Relaxed structures: BaMg2As2O8

One point defect at a time was put into BaMg2As2O8: O vacancy (4-fold site); Ba vacancy; Xe interstitial. The perfect cell has 52 atoms. Its lattice was held, and the atoms relaxed.

A neutral O vacancy (4-fold site) in BaMg2As2O8 (R-3), 52-atom cell, relaxed in r2SCAN:
{"group": "R3", "cell": {"a": 10.01, "c": 23.401}, "sites": [["As", "3a", 0, 0, 0.0723], ["As", "3a", 0, 0, 0.9184], ["As", "9b", 0.0002, 0.4993, 0.9267], ["As", "9b", 0.1685, 0.8307, 0.4076], ["Ba", "3a", 0, 0, 0.4998], ["Ba", "9b", 0.174, 0.3485, 0.8338], ["Mg", "3a", 0, 0, 0.3322], ["Mg", "3a", 0, 0, 0.6693], ["Mg", "9b", 0.002, 0.5008, 0.6698], ["Mg", "9b", 0.1676, 0.3368, 0.6618], ["O", "3a", 0, 0, 0.1439], ["O", "9b", 0.0012, 0.4995, 0.8555], ["O", "9b", 0.0028, 0.6762, 0.2827], ["O", "9b", 0.0029, 0.1735, 0.2835], ["O", "9b", 0.0075, 0.1636, 0.9504], ["O", "9b", 0.0088, 0.3393, 0.3841], ["O", "9b", 0.009, 0.8381, 0.386], ["O", "9b", 0.1605, 0.6673, 0.3824], ["O", "9b", 0.1661, 0.1596, 0.0517], ["O", "9b", 0.1685, 0.0073, 0.6155], ["O", "9b", 0.1734, 0.8255, 0.4787]]}

A neutral O vacancy (4-fold site) in BaMg2As2O8 (R-3), 52-atom cell, relaxed in PBEsol:
{"group": "R3", "cell": {"a": 10.025, "c": 23.133}, "sites": [["As", "3a", 0, 0, 0.0729], ["As", "3a", 0, 0, 0.917], ["As", "9b", 0.0002, 0.4993, 0.9258], ["As", "9b", 0.1688, 0.8304, 0.4085], ["Ba", "3a", 0, 0, 0.4998], ["Ba", "9b", 0.1745, 0.3498, 0.8339], ["Mg", "3a", 0, 0, 0.3321], ["Mg", "3a", 0, 0, 0.6695], ["Mg", "9b", 0.0018, 0.5008, 0.6703], ["Mg", "9b", 0.1675, 0.337, 0.6611], ["O", "3a", 0, 0, 0.1458], ["O", "9b", 0.001, 0.8272, 0.7162], ["O", "9b", 0.0013, 0.4994, 0.8534], ["O", "9b", 0.0014, 0.6758, 0.2819], ["O", "9b", 0.0016, 0.1728, 0.2828], ["O", "9b", 0.0083, 0.3401, 0.3848], ["O", "9b", 0.0086, 0.8388, 0.3871], ["O", "9b", 0.0088, 0.1651, 0.9496], ["O", "9b", 0.1669, 0.0066, 0.6145], ["O", "9b", 0.1676, 0.1601, 0.0525], ["O", "9b", 0.1746, 0.8244, 0.4808]]}

A neutral O vacancy (4-fold site) in BaMg2As2O8 (R-3), 52-atom cell, relaxed in r2SCAN+D3(BJ)-ATM:
{"group": "R3", "cell": {"a": 9.99, "c": 23.115}, "sites": [["As", "3a", 0, 0, 0.0731], ["As", "3a", 0, 0, 0.9173], ["As", "9b", 0.1659, 0.3334, 0.2592], ["As", "9b", 0.1685, 0.8307, 0.4083], ["Ba", "3a", 0, 0, 0.4998], ["Ba", "9b", 0.1733, 0.3472, 0.834], ["Mg", "3a", 0, 0, 0.3319], ["Mg", "3a", 0, 0, 0.6695], ["Mg", "9b", 0.0019, 0.5009, 0.67], ["Mg", "9b", 0.1676, 0.3369, 0.6615], ["O", "3a", 0, 0, 0.1454], ["O", "9b", 0.0005, 0.4991, 0.8539], ["O", "9b", 0.0026, 0.6761, 0.2822], ["O", "9b", 0.0026, 0.1735, 0.2829], ["O", "9b", 0.0079, 0.164, 0.9497], ["O", "9b", 0.0087, 0.3394, 0.3846], ["O", "9b", 0.0089, 0.8383, 0.3865], ["O", "9b", 0.1602, 0.6668, 0.383], ["O", "9b", 0.1663, 0.1596, 0.0521], ["O", "9b", 0.1681, 0.0071, 0.6151], ["O", "9b", 0.1737, 0.8253, 0.4803]]}

A neutral Ba vacancy in BaMg2As2O8 (R-3), 52-atom cell, spin-polarized, relaxed in r2SCAN:
{"group": "R-3", "cell": {"a": 10.01, "c": 23.401}, "sites": [["As", "6c", 0, 0, 0.4268], ["As", "18f", 0.0004, 0.5006, 0.4264], ["Ba", "9e", 0, 0.5, 0], ["Mg", "6c", 0, 0, 0.1665], ["Mg", "18f", 0.0001, 0.4992, 0.8296], ["O", "6c", 0, 0, 0.3555], ["O", "18f", 0.0014, 0.6726, 0.7812], ["O", "18f", 0.0037, 0.1745, 0.7847], ["O", "18f", 0.0068, 0.1646, 0.4497], ["O", "18f", 0.0095, 0.8355, 0.8829], ["O", "18f", 0.0213, 0.5064, 0.3553]]}

A neutral Ba vacancy in BaMg2As2O8 (R-3), 52-atom cell, spin-polarized, relaxed in PBEsol:
{"group": "R-3", "cell": {"a": 10.025, "c": 23.133}, "sites": [["As", "6c", 0, 0, 0.4261], ["As", "18f", 0.0018, 0.5014, 0.4255], ["Ba", "9e", 0, 0.5, 0], ["Mg", "6c", 0, 0, 0.1661], ["Mg", "18f", 0.0004, 0.4992, 0.829], ["O", "6c", 0, 0, 0.3535], ["O", "18f", 0.0005, 0.3281, 0.2197], ["O", "18f", 0.0022, 0.1734, 0.7846], ["O", "18f", 0.0078, 0.1661, 0.449], ["O", "18f", 0.0096, 0.8358, 0.8839], ["O", "18f", 0.0244, 0.5083, 0.3533]]}

A neutral Ba vacancy in BaMg2As2O8 (R-3), 52-atom cell, spin-polarized, relaxed in r2SCAN+D3(BJ)-ATM:
{"group": "R-3", "cell": {"a": 9.99, "c": 23.115}, "sites": [["As", "6c", 0, 0, 0.426], ["As", "18f", 0.0007, 0.5, 0.5745], ["Ba", "9e", 0, 0.5, 0], ["Mg", "6c", 0, 0, 0.1673], ["Mg", "18f", 0.0003, 0.4995, 0.8296], ["O", "6c", 0, 0, 0.3539], ["O", "18f", 0.0012, 0.6725, 0.7806], ["O", "18f", 0.0036, 0.1749, 0.7836], ["O", "18f", 0.0068, 0.1648, 0.4492], ["O", "18f", 0.0091, 0.836, 0.8831], ["O", "18f", 0.0187, 0.5055, 0.3534]]}

A neutral Xe interstitial in BaMg2As2O8 (R-3), 52-atom cell, relaxed in r2SCAN:
53
Lattice="0 -5.7794 -7.8004 -5.0051 -2.8897 7.8004 -5.0051 2.8897 -7.8004" pbc="T T T"
Mg -4.968 -2.906 -11.519
O -4.08 -4.409 -10.452
O -4.051 -1.374 -10.528
O -6.725 -2.949 -10.436
As -4.87 0.005 -9.971
As -7.499 -4.402 -9.943
As -2.454 -4.321 -9.924
O -7.443 -4.375 -8.279
O -2.496 -4.298 -8.27
O -4.85 -0.011 -8.311
Ba -6.973 -1.647 -7.957
Ba -4.984 -5.529 -7.846
Ba -9.932 -5.807 -7.722
Ba -2.685 -1.607 -7.554
O -4.894 -2.979 -7.209
As -5.111 -2.937 -5.512
O -5.74 -4.557 -5.367
O -5.802 -1.329 -5.436
O -8.411 -2.859 -5.143
O -8.387 -5.901 -5.023
O -3.294 -5.8 -4.971
O -3.224 -0.026 -4.964
O -5.802 1.521 -4.952
O -0.775 -4.364 -4.936
O -3.516 -2.858 -4.87
Mg -7.492 -4.404 -4.124
Mg -7.484 -1.409 -3.989
Mg -4.977 -0.017 -3.961
Mg -2.501 -4.329 -3.855
Mg -4.983 -5.811 -3.804
O -6.197 -2.918 -3.758
Mg -2.51 -1.476 -3.656
O -6.724 -5.799 -2.729
O -9.127 -1.474 -2.734
O -6.622 0.023 -2.685
O -4.128 -7.278 -2.6
O -4.202 -4.283 -2.558
O -1.53 -2.969 -2.599
O -1.627 0.035 -2.591
O -4.275 -1.501 -2.53
As -5.21 -2.922 -2.368
O -6.527 -2.889 -1.383
O -5.172 -5.96 0.583
Xe -4.662 -2.999 0.575
O -7.489 -1.444 0.627
O -2.284 -1.311 0.631
As -5.05 -5.86 2.229
As -7.494 -1.482 2.271
As -2.391 -1.352 2.283
O -5.869 -4.498 2.869
O -3.194 -2.699 2.944
O -5.907 -1.465 2.885
Mg -5 -2.909 3.957

A neutral Xe interstitial in BaMg2As2O8 (R-3), 52-atom cell, relaxed in r2SCAN+D3(BJ)-ATM:
53
Lattice="0 -5.768 -7.705 -4.9952 -2.884 7.705 -4.9952 2.884 -7.705" pbc="T T T"
Mg -4.957 -2.899 -11.374
O -4.044 -1.372 -10.384
O -4.069 -4.402 -10.314
O -6.714 -2.944 -10.308
As -7.487 -4.392 -9.805
As -2.445 -4.314 -9.78
As -4.861 0.007 -9.828
O -4.844 -0.009 -8.17
O -7.435 -4.36 -8.143
O -2.487 -4.299 -8.128
Ba -6.988 -1.633 -7.851
Ba -4.975 -5.522 -7.751
Ba -2.69 -1.613 -7.459
O -4.899 -2.972 -7.15
As -5.108 -2.932 -5.453
O -5.787 -1.314 -5.38
O -5.73 -4.558 -5.309
O -8.383 -2.849 -5.086
O -8.372 -5.886 -4.964
O -3.289 -5.793 -4.932
O -0.768 -4.359 -4.899
O -3.213 -0.027 -4.915
O -5.786 1.522 -4.91
O -3.508 -2.851 -4.822
Mg -7.474 -4.395 -4.067
Mg -7.462 -1.406 -3.924
Mg -4.964 -0.016 -3.919
Mg -4.971 -5.8 -3.754
Mg -2.493 -4.321 -3.822
O -6.167 -2.913 -3.73
Mg -2.504 -1.475 -3.606
O -6.707 -5.782 -2.672
O -9.108 -1.467 -2.682
O -4.124 -7.262 -2.557
O -1.527 -2.968 -2.561
O -6.6 0.024 -2.636
O -4.186 -4.28 -2.513
O -4.265 -1.495 -2.485
O -1.62 0.031 -2.543
As -5.195 -2.918 -2.328
O -6.548 -2.885 -1.388
Ba -9.913 -0.03 0.08
O -5.137 -5.932 0.537
Xe -4.682 -2.982 0.566
O -7.466 -1.425 0.589
O -2.287 -1.338 0.58
As -5.031 -5.845 2.183
As -7.479 -1.474 2.231
As -2.386 -1.357 2.232
O -5.855 -4.493 2.832
O -3.185 -2.7 2.903
O -5.896 -1.461 2.851
Mg -4.988 -2.905 3.913
